Relaxed crystal structures

Li4MnCrO6 (C2), relaxed in r2SCAN+U:
{"group": "C2", "cell": {"a": 4.967, "b": 8.493, "c": 5.024, "beta": 110.05}, "sites": [["Li", "2a", 0, 0, 0], ["Li", "2a", 0, 0.3189, 0], ["Li", "2a", 0, 0.6527, 0], ["Li", "2b", 0, 0.1523, 0.5], ["Mn", "2b", 0, 0.8246, 0.5], ["Cr", "2b", 0, 0.4851, 0.5], ["O", "4c", 0.2186, 0.6575, 0.7267], ["O", "4c", 0.2455, 0.8381, 0.2781], ["O", "4c", 0.2505, 0.4775, 0.2717]]}

MnO (Cmc21), relaxed in r2SCAN+U:
{"group": "Cmc2_1", "cell": {"a": 3.406, "b": 5.702, "c": 16.342}, "sites": [["Mn", "4a", 0, 0.0348, 0], ["Mn", "4a", 0, 0.3186, 0.3328], ["Mn", "4a", 0, 0.3231, 0.6664], ["O", "4a", 0, 0.0202, 0.8747], ["O", "4a", 0, 0.3045, 0.541], ["O", "4a", 0, 0.3377, 0.2075]]}

Mn3CrO4 (P-42m), relaxed in r2SCAN+U:
{"group": "P-42m", "cell": {"a": 5.139, "c": 3.815}, "sites": [["Cr", "1a", 0, 0, 0], ["Mn", "1d", 0.5, 0.5, 0], ["Mn", "2f", 0.5, 0, 0.5], ["O", "4n", 0.2499, 0.2499, 0.2343]]}

MnO (P63mc), relaxed in r2SCAN+U:
{"group": "P6_3mc", "cell": {"a": 3.395, "c": 26.755}, "sites": [["Mn", "2a", 0, 0, 0.1], ["Mn", "2a", 0, 0, 0.3994], ["Mn", "2b", "1/3", "2/3", 0.1998], ["Mn", "2b", "1/3", "2/3", 0.4992], ["Mn", "2b", "1/3", "2/3", 0.7996], ["O", "2a", 0, 0, 0.1757], ["O", "2a", 0, 0, 0.4751], ["O", "2b", "1/3", "2/3", 0.2754], ["O", "2b", "1/3", "2/3", 0.5749], ["O", "2b", "1/3", "2/3", 0.8752]]}

MnO (Cmc21), relaxed in r2SCAN+U:
{"group": "Cmc2_1", "cell": {"a": 3.406, "b": 5.698, "c": 21.796}, "sites": [["Mn", "4a", 0, 0.0017, 0], ["Mn", "4a", 0, 0.2864, 0.2497], ["Mn", "4a", 0, 0.3558, 0.6249], ["Mn", "4a", 0, 0.3601, 0.8751], ["O", "4a", 0, 0.0165, 0.5939], ["O", "4a", 0, 0.301, 0.3436], ["O", "4a", 0, 0.341, 0.969], ["O", "4a", 0, 0.3742, 0.7189]]}
